Relaxed crystal structures

FeCoSi (Pnma), relaxed in PBEsol:
{"group": "Pnma", "cell": {"a": 4.818, "b": 3.672, "c": 7.005}, "sites": [["Fe", "4c", 0.0407, 0.25, 0.2235], ["Co", "4c", 0.1726, 0.25, 0.5625], ["Si", "4c", 0.6975, 0.25, 0.6066]]}
